Relaxed surfaces of Pt3SnBi2 (Cmcm)

Miller indices refer to the conventional cell with roughly a = 13.1 Å, b = 7.5 Å, c = 5.6 Å. A slab's termination, or an adsorbate's site, needn't be the most stable one. Unless it was free, the lattice is the bulk crystal's, which may come from another functional.

A (110) slab (8 Bi, 12 Pt and 4 Sn atoms), relaxed in RPBE with the first 12 atoms held:
24
Lattice="5.6139 0 0 0 7.5941 0 0 0 25.4484" pbc="T T F"
Bi 4.21 6.247 5.946
Bi 1.403 1.358 6.056
Pt 0.027 3.866 6.328
Pt 2.78 3.866 6.328
Bi 4.21 2.475 8.236
Pt 2.816 7.494 8.194
Pt 5.605 7.494 8.194
Sn 1.403 5.152 8.255
Pt 0 3.948 10.3
Pt 2.807 3.948 10.3
Bi 1.403 1.312 10.377
Sn 4.21 6.358 10.412
Pt 2.81 7.588 12.531
Pt 5.611 7.588 12.531
Bi 4.21 2.557 12.598
Bi 1.403 5.042 12.594
Sn 1.403 1.236 14.653
Bi 4.21 6.185 14.698
Pt 0.014 3.643 14.948
Pt 2.793 3.643 14.948
Pt 0.017 7.574 16.622
Pt 2.79 7.574 16.622
Sn 4.21 2.303 16.915
Bi 1.403 5.111 17.016

A (110) slab with O added as an adsorbate (16 Bi, 1 O, 24 Pt and 8 Sn atoms), relaxed in RPBE with the first 24 atoms held:
49
Lattice="5.6139 7.5941 0 -5.6139 7.5941 0 0 0 25.4484" pbc="T T F"
Bi -1.403 6.247 5.946
Bi 4.21 6.247 5.946
Bi -4.21 8.952 6.056
Bi 1.403 8.952 6.056
Pt -2.834 3.866 6.328
Pt 0.027 3.866 6.328
Pt 2.78 3.866 6.328
Pt 0.027 11.46 6.328
Bi -1.403 2.475 8.236
Pt -2.798 7.494 8.194
Pt -0.009 7.494 8.194
Pt 2.816 7.494 8.194
Bi -1.403 10.069 8.236
Pt -0.009 15.088 8.194
Sn 1.403 5.152 8.255
Sn 1.403 12.746 8.255
Pt -2.807 3.948 10.3
Pt 0 3.948 10.3
Pt 2.807 3.948 10.3
Pt 0 11.542 10.3
Sn -1.403 6.358 10.412
Sn 4.21 6.358 10.412
Bi -4.21 8.906 10.377
Bi 1.403 8.906 10.377
Bi -1.363 2.561 12.541
Pt -2.802 7.609 12.523
Pt 0.003 7.591 12.519
Pt -0.002 0.018 12.566
Bi 1.435 5.051 12.616
Pt 2.831 7.574 12.6
Bi -1.395 10.174 12.6
Bi 1.37 12.671 12.556
Bi -1.433 6.199 14.68
Sn 1.376 8.802 14.663
Sn -4.194 8.88 14.658
Pt 2.733 11.265 14.731
Bi 4.313 6.22 14.808
Pt 0.023 3.716 14.918
Pt -2.799 11.287 14.946
Pt -0.001 11.201 14.99
Pt -2.897 7.522 16.634
Pt -0.013 7.555 16.623
Pt 0.036 0.21 16.703
Sn -1.558 2.385 16.746
Pt 2.77 7.57 16.652
Sn -1.459 9.852 16.916
Bi 1.378 5.12 17.036
Bi 1.669 12.472 17.141
O -2.341 3.701 18.074

A (110) slab with O added as an adsorbate (16 Bi, 1 O, 24 Pt and 8 Sn atoms), relaxed in RPBE with the first 24 atoms held:
49
Lattice="5.6139 7.5941 0 -5.6139 7.5941 0 0 0 25.4484" pbc="T T F"
Bi -1.403 6.247 5.946
Bi 4.21 6.247 5.946
Bi -4.21 8.952 6.056
Bi 1.403 8.952 6.056
Pt -2.834 3.866 6.328
Pt 0.027 3.866 6.328
Pt 2.78 3.866 6.328
Pt 0.027 11.46 6.328
Bi -1.403 2.475 8.236
Pt -2.798 7.494 8.194
Pt -0.009 7.494 8.194
Pt 2.816 7.494 8.194
Bi -1.403 10.069 8.236
Pt -0.009 15.088 8.194
Sn 1.403 5.152 8.255
Sn 1.403 12.746 8.255
Pt -2.807 3.948 10.3
Pt 0 3.948 10.3
Pt 2.807 3.948 10.3
Pt 0 11.542 10.3
Sn -1.403 6.358 10.412
Sn 4.21 6.358 10.412
Bi -4.21 8.906 10.377
Bi 1.403 8.906 10.377
Bi -1.403 2.552 12.523
Pt -2.807 7.611 12.505
Pt 0.001 7.611 12.505
Bi 1.46 5.066 12.587
Pt 2.826 7.579 12.614
Pt 5.595 7.579 12.614
Bi -1.403 10.198 12.614
Bi 1.347 12.66 12.587
Bi -1.403 6.209 14.633
Sn -4.173 8.839 14.651
Sn 1.366 8.839 14.651
Pt 0.066 3.666 14.764
Pt 2.741 11.26 14.764
Bi 4.21 6.225 14.897
Pt -2.807 11.267 15.015
Pt 0 11.267 15.015
Sn -1.403 2.335 16.646
Pt -2.83 7.559 16.629
Pt 0.023 7.559 16.629
Pt -5.525 7.704 16.718
Pt 2.718 7.704 16.718
Sn -1.403 9.888 16.937
Bi -3.637 4.957 17.168
Bi 0.83 4.957 17.168
O -1.403 4.018 17.849

A (110) slab (16 Bi, 24 Pt and 8 Sn atoms), relaxed in RPBE with the first 24 atoms held:
48
Lattice="5.6139 7.5941 0 -5.6139 7.5941 0 0 0 25.4484" pbc="T T F"
Bi -1.403 6.247 5.946
Bi 4.21 6.247 5.946
Bi -4.21 8.952 6.056
Bi 1.403 8.952 6.056
Pt -2.834 3.866 6.328
Pt 0.027 3.866 6.328
Pt 2.78 3.866 6.328
Pt 0.027 11.46 6.328
Bi -1.403 2.475 8.236
Pt -2.798 7.494 8.194
Pt -0.009 7.494 8.194
Pt 2.816 7.494 8.194
Bi -1.403 10.069 8.236
Pt -0.009 15.088 8.194
Sn 1.403 5.152 8.255
Sn 1.403 12.746 8.255
Pt -2.807 3.948 10.3
Pt 0 3.948 10.3
Pt 2.807 3.948 10.3
Pt 0 11.542 10.3
Sn -1.403 6.358 10.412
Sn 4.21 6.358 10.412
Bi -4.21 8.906 10.377
Bi 1.403 8.906 10.377
Pt -2.806 7.586 12.533
Pt -0.002 7.585 12.532
Pt 2.807 7.587 12.531
Pt 0 15.182 12.532
Bi -1.403 2.558 12.597
Bi 1.403 5.036 12.598
Bi -1.404 10.152 12.598
Bi 1.402 12.631 12.598
Bi -1.405 6.181 14.704
Bi 4.209 6.184 14.699
Sn -4.212 8.826 14.66
Sn 1.401 8.827 14.658
Pt 0.016 3.644 14.936
Pt -2.827 11.241 14.934
Pt 0.016 11.242 14.937
Pt 2.787 11.238 14.933
Pt -2.826 7.566 16.628
Pt 0.018 7.566 16.628
Pt 2.788 7.568 16.625
Pt 0.019 15.159 16.63
Sn -1.401 2.292 16.887
Sn -1.405 9.887 16.881
Bi 1.404 5.114 17.016
Bi 1.405 12.706 17.016

A (110) slab with OH added as an adsorbate (16 Bi, 1 H, 1 O, 24 Pt and 8 Sn atoms), relaxed in RPBE with the first 24 atoms held:
50
Lattice="5.6139 7.5941 0 -5.6139 7.5941 0 0 0 25.4484" pbc="T T F"
Bi -1.403 6.247 5.946
Bi 4.21 6.247 5.946
Bi -4.21 8.952 6.056
Bi 1.403 8.952 6.056
Pt -2.834 3.866 6.328
Pt 0.027 3.866 6.328
Pt 2.78 3.866 6.328
Pt 0.027 11.46 6.328
Bi -1.403 2.475 8.236
Pt -2.798 7.494 8.194
Pt -0.009 7.494 8.194
Pt 2.816 7.494 8.194
Bi -1.403 10.069 8.236
Pt -0.009 15.088 8.194
Sn 1.403 5.152 8.255
Sn 1.403 12.746 8.255
Pt -2.807 3.948 10.3
Pt 0 3.948 10.3
Pt 2.807 3.948 10.3
Pt 0 11.542 10.3
Sn -1.403 6.358 10.412
Sn 4.21 6.358 10.412
Bi -4.21 8.906 10.377
Bi 1.403 8.906 10.377
Pt 2.807 7.584 12.523
Pt 0.001 15.179 12.523
Bi -1.403 2.561 12.588
Bi 1.406 5.036 12.599
Pt -2.803 7.604 12.557
Pt -0.004 7.604 12.558
Bi -1.403 10.171 12.578
Bi 1.402 12.631 12.598
Bi -1.403 6.151 14.697
Bi 4.211 6.178 14.688
Sn -4.227 8.829 14.664
Sn 1.421 8.828 14.665
Pt 0.014 3.645 14.933
Pt 2.795 11.238 14.932
Pt 0.033 11.264 14.95
Pt -2.837 11.263 14.952
Pt -2.837 7.525 16.625
Pt 0.033 7.521 16.625
Pt 2.8 7.563 16.621
Pt 0.009 15.158 16.621
Sn -1.399 9.821 16.759
Sn -1.402 2.307 16.903
Bi 1.424 5.106 17.049
Bi 1.387 12.702 17.047
O -1.382 10.811 18.556
H -1.391 10.175 19.292

A (110) slab with OH added as an adsorbate (16 Bi, 1 H, 1 O, 24 Pt and 8 Sn atoms), relaxed in RPBE with the first 24 atoms held:
50
Lattice="5.6139 7.5941 0 -5.6139 7.5941 0 0 0 25.4484" pbc="T T F"
Bi -1.403 6.247 5.946
Bi 4.21 6.247 5.946
Bi -4.21 8.952 6.056
Bi 1.403 8.952 6.056
Pt -2.834 3.866 6.328
Pt 0.027 3.866 6.328
Pt 2.78 3.866 6.328
Pt 0.027 11.46 6.328
Bi -1.403 2.475 8.236
Pt -2.798 7.494 8.194
Pt -0.009 7.494 8.194
Pt 2.816 7.494 8.194
Bi -1.403 10.069 8.236
Pt -0.009 15.088 8.194
Sn 1.403 5.152 8.255
Sn 1.403 12.746 8.255
Pt -2.807 3.948 10.3
Pt 0 3.948 10.3
Pt 2.807 3.948 10.3
Pt 0 11.542 10.3
Sn -1.403 6.358 10.412
Sn 4.21 6.358 10.412
Bi -4.21 8.906 10.377
Bi 1.403 8.906 10.377
Pt -2.807 7.58 12.523
Pt 0.001 7.58 12.524
Pt -0.002 0.012 12.555
Bi -1.403 2.577 12.587
Bi 1.402 5.034 12.599
Pt 2.81 7.607 12.555
Bi -1.403 10.15 12.585
Bi 1.406 12.628 12.6
Bi -1.403 6.169 14.685
Bi 4.211 6.153 14.687
Sn -4.19 8.826 14.666
Sn 1.386 8.827 14.667
Pt -2.817 11.231 14.923
Pt 0.014 11.233 14.924
Pt 0.033 3.667 14.963
Pt 2.778 11.26 14.966
Pt -2.813 7.546 16.62
Pt 0.009 7.545 16.621
Pt 2.784 7.535 16.619
Pt 0.027 15.125 16.617
Sn -1.398 2.237 16.8
Sn -1.402 9.884 16.895
Bi 1.434 5.111 17.04
Bi 1.379 12.703 17.042
H -1.384 4 18.648
O -1.379 3.028 18.68
